Relaxed crystal structures

Cu2Ge2MoTe5 (P2/c), relaxed in r2SCAN+rVV10:
{"group": "P2/c", "cell": {"a": 19.423, "b": 3.991, "c": 6.851, "beta": 96.76}, "sites": [["Cu", "4g", 0.4446, 0.1566, 0.0535], ["Ge", "4g", 0.3254, 0.2262, 0.022], ["Mo", "2e", 0, 0.2888, 0.25], ["Te", "2f", 0.5, 0.6652, 0.25], ["Te", "4g", 0.0838, 0.2226, 0.9465], ["Te", "4g", 0.2488, 0.2736, 0.663]]}

Cu2Ge2MoTe5 (P312), relaxed in r2SCAN+rVV10:
{"group": "P312", "cell": {"a": 7.13, "c": 24.18}, "sites": [["Mo", "1a", 0, 0, 0], ["Mo", "3j", 0.4995, 0.5005, 0], ["Te", "2h", "1/3", "2/3", 0.0743], ["Te", "6l", 0.3334, 0.1679, 0.0737], ["Te", "6l", 0.3374, -0.0016, 0.2314], ["Ge", "6l", 0.671, 0.0004, 0.2904], ["Cu", "6l", 0.6912, 0.0003, 0.3864], ["Te", "6l", 0.3553, -0.0002, 0.425], ["Cu", "2g", 0, 0, 0.4433], ["Ge", "1d", "1/3", "2/3", 0.5], ["Ge", "1f", "2/3", "1/3", 0.5]]}

Cu2Ge2MoTe5 (P-1), relaxed in r2SCAN+rVV10:
{"group": "P-1", "cell": {"a": 7.117, "b": 7.104, "c": 47.212, "alpha": 87.36, "beta": 88.9, "gamma": 119.72}, "sites": [["Mo", "2i", 0.139, 0.2965, 0.075], ["Mo", "2i", 0.6374, 0.2977, 0.0751], ["Mo", "2i", 0.1385, 0.7943, 0.075], ["Mo", "2i", 0.6413, 0.798, 0.0751], ["Te", "2i", 0.3187, 0.147, 0.0371], ["Te", "2i", 0.8198, 0.15, 0.0371], ["Te", "2i", 0.3217, 0.6484, 0.0371], ["Te", "2i", 0.8202, 0.6487, 0.037], ["Te", "2i", 0.2891, 0.1081, 0.1129], ["Te", "2i", 0.7915, 0.1142, 0.1128], ["Te", "2i", 0.2949, 0.6112, 0.1129], ["Te", "2i", 0.7925, 0.6116, 0.1132], ["Te", "2i", 0.7735, -0.0813, 0.1892], ["Te", "2i", 0.1112, 0.5859, 0.1906], ["Te", "2i", 0.4502, 0.2602, 0.1877], ["Cu", "2i", 0.1133, -0.0805, 0.2119], ["Cu", "2i", 0.4529, -0.0801, 0.2123], ["Cu", "2i", 0.1011, 0.249, 0.2113], ["Ge", "2i", 0.7592, 0.5688, 0.2135], ["Te", "2i", 0.411, -0.1116, 0.2665], ["Te", "2i", 0.0979, 0.218, 0.2658], ["Te", "2i", 0.7374, 0.5185, 0.2707], ["Ge", "2i", 0.7447, -0.1238, 0.2857], ["Cu", "2i", 0.0864, 0.5384, 0.2849], ["Cu", "2i", 0.3908, 0.187, 0.2916], ["Te", "2i", 0.7151, -0.1676, 0.3422], ["Te", "2i", 0.0652, 0.5048, 0.3383], ["Te", "2i", 0.3793, 0.1847, 0.3452], ["Ge", "2i", 0.0459, -0.1927, 0.3659], ["Cu", "2i", 0.3682, 0.5087, 0.3657], ["Cu", "2i", 0.7181, 0.1753, 0.3523], ["Te", "2i", 0.0258, 0.038, 0.4154], ["Te", "2i", 0.3614, 0.6867, 0.4147], ["Te", "2i", 0.6987, 0.3631, 0.4156], ["Cu", "2i", 0.3533, 0.0239, 0.4366], ["Ge", "2i", 0.0146, 0.3511, 0.4428], ["Ge", "2i", 0.6902, 0.6863, 0.4415], ["Ge", "2i", 0.3517, 0.0044, 0.4865], ["Ge", "2i", -0.0092, 0.3261, 0.4949], ["Ge", "2i", 0.668, 0.6809, 0.4943]]}

Cu9Ge7Mo4Te20 (P-1), no spin, relaxed in r2SCAN+rVV10:
{"group": "P-1", "cell": {"a": 7.149, "b": 7.15, "c": 46.536, "alpha": 91.34, "beta": 86.8, "gamma": 119.79}, "sites": [["Mo", "2i", 0.1382, 0.3305, 0.0759], ["Mo", "2i", 0.6365, 0.3316, 0.0759], ["Mo", "2i", 0.1376, 0.8282, 0.0759], ["Mo", "2i", 0.6405, 0.832, 0.0759], ["Te", "2i", 0.3181, 0.1636, 0.0375], ["Te", "2i", 0.8194, 0.1667, 0.0376], ["Te", "2i", 0.3212, 0.665, 0.0375], ["Te", "2i", 0.8198, 0.6653, 0.0374], ["Te", "2i", 0.2874, 0.159, 0.1141], ["Te", "2i", 0.7899, 0.1653, 0.114], ["Te", "2i", 0.2935, 0.6624, 0.1141], ["Te", "2i", 0.7908, 0.6626, 0.1144], ["Te", "2i", 0.7663, -0.0008, 0.1909], ["Te", "2i", 0.101, 0.6645, 0.1923], ["Te", "2i", 0.4423, 0.3421, 0.19], ["Cu", "2i", 0.1056, 0.01, 0.2128], ["Cu", "2i", 0.4424, 0.0077, 0.2136], ["Cu", "2i", 0.0909, 0.3382, 0.2137], ["Ge", "2i", 0.7529, 0.6631, 0.2156], ["Te", "2i", 0.3967, -0.0041, 0.2686], ["Te", "2i", 0.0838, 0.3427, 0.2689], ["Te", "2i", 0.7309, 0.6441, 0.2738], ["Ge", "2i", 0.7345, 0.0066, 0.2883], ["Cu", "2i", 0.0726, 0.6671, 0.2905], ["Cu", "2i", 0.3817, 0.3135, 0.2911], ["Te", "2i", 0.6966, -0.0099, 0.3464], ["Te", "2i", 0.0463, 0.6414, 0.3448], ["Te", "2i", 0.3855, 0.3289, 0.3453], ["Ge", "2i", 0.0418, -0.0171, 0.3636], ["Cu", "2i", 0.3693, 0.6499, 0.3656], ["Cu", "2i", 0.7042, 0.329, 0.3658], ["Te", "2i", 0.0316, 0.0046, 0.4216], ["Te", "2i", 0.351, 0.6627, 0.42], ["Te", "2i", 0.69, 0.3203, 0.4203], ["Cu", "2i", 0.3535, -0.0058, 0.4396], ["Cu", "2i", 0.0174, 0.3341, 0.4394], ["Ge", "2i", 0.6764, 0.6543, 0.4411], ["Ge", "2i", 0.3364, -0.0078, 0.4907], ["Ge", "2i", -0.0043, 0.3338, 0.4906], ["Ge", "2i", 0.6751, 0.6728, 0.4944]]}

Cu2Ge2MoTe5 (P-1), relaxed in r2SCAN+rVV10:
{"group": "P-1", "cell": {"a": 7.078, "b": 7.11, "c": 46.653, "alpha": 86.67, "beta": 91.11, "gamma": 120.48}, "sites": [["Mo", "2i", 0.1592, 0.3024, 0.0761], ["Mo", "2i", 0.6584, 0.299, 0.0761], ["Mo", "2i", 0.1599, 0.8008, 0.0761], ["Mo", "2i", 0.6619, 0.8014, 0.0761], ["Te", "2i", 0.3279, 0.1508, 0.0376], ["Te", "2i", 0.8292, 0.1507, 0.0375], ["Te", "2i", 0.3307, 0.6519, 0.0376], ["Te", "2i", 0.8291, 0.6493, 0.0376], ["Te", "2i", 0.3199, 0.118, 0.1145], ["Te", "2i", 0.8222, 0.1177, 0.1149], ["Te", "2i", 0.325, 0.6203, 0.1145], ["Te", "2i", 0.8223, 0.6153, 0.1145], ["Te", "2i", 0.4795, 0.082, 0.193], ["Te", "2i", 1.1345, 0.4101, 0.1931], ["Te", "2i", 0.8047, 0.7529, 0.1932], ["Ge", "2i", 0.7977, 0.0669, 0.2252], ["Ge", "2i", 1.1355, 0.7293, 0.2239], ["Ge", "2i", 0.4731, 0.4045, 0.2241], ["Te", "2i", 1.1271, 0.044, 0.2827], ["Te", "2i", 0.4571, 0.7061, 0.2722], ["Te", "2i", 0.8004, 0.3908, 0.2726], ["Cu", "2i", 0.4921, 0.0354, 0.2955], ["Cu", "2i", 0.2791, 0.0392, 0.3339], ["Ge", "2i", 1.1198, 0.3888, 0.3061], ["Ge", "2i", 0.7613, 0.6774, 0.3057], ["Te", "2i", 0.6451, 0.0178, 0.3488], ["Te", "2i", 1.0238, 0.6725, 0.3654], ["Te", "2i", 0.3634, 0.3397, 0.3692], ["Ge", "2i", 1.0122, -0.0167, 0.3989], ["Ge", "2i", 0.3898, 0.7117, 0.392], ["Ge", "2i", 0.6935, 0.2879, 0.3932], ["Te", "2i", 0.2905, -0.0442, 0.4416], ["Te", "2i", 0.9862, 0.3106, 0.4577], ["Te", "2i", 0.6366, 0.6364, 0.4508], ["Cu", "2i", 0.9909, -0.0349, 0.4737], ["Cu", "2i", 0.3481, 0.6871, 0.4781], ["Cu", "2i", 0.5983, 0.2703, 0.4686], ["Cu", "2i", 0.6939, 0.0279, 0.4972], ["Cu", "2i", 0.9509, 0.6084, 0.4839], ["Cu", "2i", 0.3238, 0.3291, 0.4926]]}

Cu2Ge2MoTe5 (P1), relaxed in r2SCAN+rVV10:
{"group": "P1", "cell": {"a": 7.142, "b": 7.14, "c": 47.134, "alpha": 89.28, "beta": 91.47, "gamma": 120.01}, "sites": [["Mo", "1a", 0.1667, 0.3333, 0.0744], ["Mo", "1a", 0.6691, 0.3367, 0.0744], ["Mo", "1a", 0.1671, 0.8352, 0.0743], ["Mo", "1a", 0.6657, 0.8358, 0.0744], ["Mo", "1a", 0.8065, 0.6669, 0.9246], ["Mo", "1a", 0.3088, 0.67, 0.9246], ["Mo", "1a", 0.8096, 0.1677, 0.9246], ["Mo", "1a", 0.3084, 0.1682, 0.9246], ["Te", "1a", 0.3288, 0.1687, 0.0365], ["Te", "1a", 0.8274, 0.1685, 0.0365], ["Te", "1a", 0.3262, 0.6671, 0.0365], ["Te", "1a", 0.8271, 0.6697, 0.0365], ["Te", "1a", 0.3429, 0.1685, 0.1121], ["Te", "1a", 0.8404, 0.1688, 0.1124], ["Te", "1a", 0.3375, 0.666, 0.1121], ["Te", "1a", 0.8404, 0.6715, 0.1121], ["Te", "1a", 0.6481, 0.8349, 0.9625], ["Te", "1a", 0.1468, 0.8348, 0.9624], ["Te", "1a", 0.6483, 0.3338, 0.9624], ["Te", "1a", 0.1492, 0.3361, 0.9624], ["Te", "1a", 0.6351, 0.8348, 0.8865], ["Te", "1a", 0.1327, 0.8347, 0.8868], ["Te", "1a", 0.6353, 0.3324, 0.8868], ["Te", "1a", 0.1376, 0.3372, 0.8868], ["Te", "1a", 0.5276, -0.1575, 0.1901], ["Te", "1a", -0.1492, 0.4983, 0.1906], ["Te", "1a", 0.1859, 0.1775, 0.1905], ["Cu", "1a", 0.1934, -0.1603, 0.2104], ["Ge", "1a", -0.1417, 0.1727, 0.2169], ["Ge", "1a", 0.5247, 0.5061, 0.2161], ["Ge", "1a", 0.2031, -0.1612, 0.2613], ["Ge", "1a", -0.1363, 0.1793, 0.2691], ["Ge", "1a", 0.523, 0.4987, 0.2685], ["Ge", "1a", -0.1253, -0.1614, 0.2796], ["Ge", "1a", 0.2005, 0.5184, 0.2835], ["Ge", "1a", 0.5205, 0.1602, 0.2834], ["Ge", "1a", -0.1184, -0.1626, 0.3325], ["Cu", "1a", 0.1991, 0.5007, 0.3334], ["Cu", "1a", 0.5361, 0.1723, 0.3334], ["Te", "1a", 0.532, -0.1639, 0.3511], ["Te", "1a", -0.1277, 0.4949, 0.3529], ["Te", "1a", 0.216, 0.1794, 0.3528], ["Ge", "1a", 0.5573, -0.1523, 0.4085], ["Cu", "1a", -0.112, 0.509, 0.4066], ["Cu", "1a", 0.2098, 0.1628, 0.4067], ["Te", "1a", 0.2137, -0.1629, 0.4269], ["Te", "1a", -0.0986, 0.1879, 0.4269], ["Te", "1a", 0.5516, 0.4898, 0.4256], ["Cu", "1a", 0.238, -0.1631, 0.4805], ["Cu", "1a", -0.1119, 0.1599, 0.4805], ["Ge", "1a", 0.5737, 0.5039, 0.4831], ["Te", "1a", -0.081, -0.1514, 0.5004], ["Te", "1a", 0.2192, 0.4964, 0.4998], ["Te", "1a", 0.567, 0.158, 0.5016], ["Cu", "1a", -0.0937, -0.1675, 0.5541], ["Ge", "1a", 0.2466, 0.5107, 0.5574], ["Cu", "1a", 0.5787, 0.1764, 0.5551], ["Te", "1a", 0.595, -0.1467, 0.5743], ["Te", "1a", -0.0953, 0.506, 0.5751], ["Te", "1a", 0.2441, 0.1556, 0.575], ["Cu", "1a", 0.5866, -0.1691, 0.6277], ["Cu", "1a", -0.0716, 0.5009, 0.6284], ["Ge", "1a", 0.2567, 0.17, 0.6331], ["Te", "1a", 0.2617, -0.1791, 0.649], ["Te", "1a", -0.0931, 0.1641, 0.6489], ["Te", "1a", 0.6127, 0.5181, 0.6485], ["Cu", "1a", 0.2693, -0.1921, 0.7028], ["Cu", "1a", -0.0919, 0.1675, 0.7026], ["Cu", "1a", 0.6318, 0.5287, 0.7024], ["Te", "1a", -0.0258, -0.1313, 0.725], ["Te", "1a", 0.2734, 0.4667, 0.7245], ["Te", "1a", 0.5728, 0.1688, 0.725], ["Cu", "1a", 0.6072, -0.1656, 0.7287], ["Cu", "1a", -0.0587, 0.5013, 0.7295], ["Ge", "1a", 0.6164, -0.1649, 0.7794], ["Ge", "1a", -0.0504, 0.5016, 0.7803], ["Ge", "1a", 0.2822, 0.1681, 0.7747], ["Te", "1a", 0.2917, -0.1649, 0.8083], ["Te", "1a", -0.0491, 0.1647, 0.8083], ["Te", "1a", 0.621, 0.5052, 0.8083]]}

Cu2Ge2MoTe5 (P-1), relaxed in r2SCAN+rVV10:
{"group": "P-1", "cell": {"a": 9.136, "b": 9.282, "c": 7.31, "alpha": 80.98, "beta": 120.93, "gamma": 109.71}, "sites": [["Mo", "2i", 0.8418, 0.8409, 0.9143], ["Te", "2i", 0.1716, 0.8996, 0.9701], ["Te", "2i", 0.514, 0.3045, 0.14], ["Te", "2i", 0.2362, 0.4581, 0.2349], ["Te", "2i", 0.9469, 0.7085, 0.321], ["Te", "2i", 0.6956, 0.9118, 0.479], ["Ge", "2i", 0.9064, 0.4342, 0.1824], ["Ge", "2i", 0.6074, 0.6224, 0.2943], ["Cu", "2i", 0.5496, 0.9595, 0.6879], ["Cu", "2i", 0.7751, 0.181, 0.3152]]}

Cu2Ge2MoTe5 (P1), no spin, relaxed in r2SCAN+rVV10:
{"group": "P1", "cell": {"a": 7.132, "b": 7.13, "c": 47.26, "alpha": 89.32, "beta": 91.45, "gamma": 120.01}, "sites": [["Mo", "1a", 0.1667, 0.3333, 0.0744], ["Mo", "1a", 0.6691, 0.3367, 0.0744], ["Mo", "1a", 0.1672, 0.8353, 0.0743], ["Mo", "1a", 0.6657, 0.8357, 0.0744], ["Mo", "1a", 0.8065, 0.6663, 0.9249], ["Mo", "1a", 0.3088, 0.6694, 0.9249], ["Mo", "1a", 0.8096, 0.1671, 0.9249], ["Mo", "1a", 0.3084, 0.1676, 0.9249], ["Te", "1a", 0.3289, 0.1687, 0.0365], ["Te", "1a", 0.8274, 0.1683, 0.0365], ["Te", "1a", 0.3262, 0.6669, 0.0365], ["Te", "1a", 0.8271, 0.6695, 0.0365], ["Te", "1a", 0.3429, 0.1687, 0.112], ["Te", "1a", 0.8403, 0.1688, 0.1124], ["Te", "1a", 0.3374, 0.6662, 0.112], ["Te", "1a", 0.8406, 0.6718, 0.112], ["Te", "1a", 0.6481, 0.8345, 0.9627], ["Te", "1a", 0.1468, 0.8343, 0.9627], ["Te", "1a", 0.6483, 0.3334, 0.9627], ["Te", "1a", 0.1492, 0.3357, 0.9627], ["Te", "1a", 0.6351, 0.834, 0.8868], ["Te", "1a", 0.1328, 0.8339, 0.8872], ["Te", "1a", 0.6353, 0.3316, 0.8872], ["Te", "1a", 0.1376, 0.3364, 0.8872], ["Te", "1a", 0.5246, -0.1631, 0.1902], ["Te", "1a", -0.156, 0.4898, 0.1896], ["Te", "1a", 0.1812, 0.1704, 0.1902], ["Cu", "1a", 0.1837, -0.1706, 0.2101], ["Ge", "1a", -0.1444, 0.1672, 0.2165], ["Ge", "1a", 0.5222, 0.5002, 0.2156], ["Ge", "1a", 0.2071, -0.1553, 0.2599], ["Ge", "1a", -0.1468, 0.1666, 0.2687], ["Ge", "1a", 0.53, 0.4893, 0.2683], ["Ge", "1a", -0.1219, -0.1662, 0.2795], ["Ge", "1a", 0.1996, 0.5129, 0.2796], ["Ge", "1a", 0.5177, 0.1515, 0.2861], ["Ge", "1a", -0.1254, -0.1671, 0.3325], ["Ge", "1a", 0.208, 0.5011, 0.3326], ["Cu", "1a", 0.5397, 0.1642, 0.3354], ["Te", "1a", 0.5458, -0.1617, 0.3582], ["Te", "1a", -0.1296, 0.493, 0.3576], ["Te", "1a", 0.2178, 0.1668, 0.3579], ["Cu", "1a", 0.5569, -0.1626, 0.4124], ["Cu", "1a", -0.1054, 0.5067, 0.4117], ["Cu", "1a", 0.215, 0.1649, 0.4122], ["Te", "1a", 0.2278, -0.1619, 0.4286], ["Te", "1a", -0.1104, 0.1721, 0.4287], ["Te", "1a", 0.5576, 0.5002, 0.4277], ["Cu", "1a", 0.2356, -0.1611, 0.4816], ["Cu", "1a", -0.1088, 0.1629, 0.4817], ["Ge", "1a", 0.5763, 0.5005, 0.4836], ["Te", "1a", -0.0825, -0.1512, 0.502], ["Te", "1a", 0.2221, 0.4989, 0.5006], ["Te", "1a", 0.5678, 0.155, 0.5031], ["Cu", "1a", -0.0925, -0.1688, 0.5553], ["Ge", "1a", 0.2503, 0.5102, 0.5579], ["Cu", "1a", 0.5813, 0.1743, 0.5563], ["Te", "1a", 0.5968, -0.1484, 0.5757], ["Te", "1a", -0.0921, 0.5048, 0.5759], ["Te", "1a", 0.2465, 0.1545, 0.5759], ["Cu", "1a", 0.5879, -0.1708, 0.6289], ["Cu", "1a", -0.0702, 0.4993, 0.6291], ["Ge", "1a", 0.2584, 0.169, 0.6337], ["Te", "1a", 0.2625, -0.1804, 0.6499], ["Te", "1a", -0.0911, 0.1633, 0.6497], ["Te", "1a", 0.6145, 0.5162, 0.6494], ["Cu", "1a", 0.2699, -0.1944, 0.7034], ["Cu", "1a", -0.0912, 0.166, 0.7033], ["Cu", "1a", 0.633, 0.5274, 0.7031], ["Te", "1a", -0.0245, -0.1323, 0.7257], ["Te", "1a", 0.2742, 0.4648, 0.7252], ["Te", "1a", 0.5732, 0.1671, 0.7256], ["Cu", "1a", 0.6081, -0.1672, 0.7294], ["Cu", "1a", -0.0579, 0.4997, 0.7302], ["Ge", "1a", 0.617, -0.1666, 0.78], ["Ge", "1a", -0.0498, 0.5, 0.7809], ["Ge", "1a", 0.2827, 0.1664, 0.7752], ["Te", "1a", 0.2921, -0.1664, 0.8088], ["Te", "1a", -0.0482, 0.1631, 0.8088], ["Te", "1a", 0.6215, 0.5037, 0.8088]]}

Cu2Te (C2/m), no spin, relaxed in r2SCAN+rVV10:
{"group": "C2/m", "cell": {"a": 7.811, "b": 3.875, "c": 7.537, "beta": 99.64}, "sites": [["Cu", "4i", 0.0214, 0, 0.3369], ["Cu", "4i", 0.3412, 0, 0.4434], ["Te", "4i", 0.3055, 0, 0.7922]]}

Cu2Ge2MoTe5 (P-1), relaxed in r2SCAN+rVV10:
{"group": "P-1", "cell": {"a": 7.774, "b": 10.034, "c": 13.482, "alpha": 95.66, "beta": 98.54, "gamma": 101.11}, "sites": [["Cu", "2i", 0.0224, -0.0021, 0.0968], ["Cu", "2i", 0.0809, 0.979, 0.3504], ["Cu", "2i", 0.4214, 0.0229, 0.6646], ["Cu", "2i", 0.4728, 1.003, 0.8767], ["Ge", "2i", 0.1186, 0.684, 0.7711], ["Ge", "2i", 0.1607, 0.1758, 0.4671], ["Ge", "2i", 0.3422, 0.8318, 0.5374], ["Ge", "2i", 0.387, 0.3144, 0.2289], ["Mo", "2i", 0.1638, 0.5775, 0.9455], ["Mo", "2i", 0.3883, 0.4165, 0.0524], ["Te", "2i", 0.0395, 0.7462, 0.4038], ["Te", "2i", 0.0553, 0.2245, 0.0218], ["Te", "2i", 0.1724, 0.9591, 0.7685], ["Te", "2i", 0.181, 0.575, 0.1426], ["Te", "2i", 0.1895, 0.3954, 0.3625], ["Te", "2i", 0.3118, 0.6071, 0.6335], ["Te", "2i", 0.3061, 0.0405, 0.233], ["Te", "2i", 0.3217, 0.3999, 0.8483], ["Te", "2i", 0.4445, 0.7994, 0.9819], ["Te", "2i", 0.4658, 0.2495, 0.5975]]}
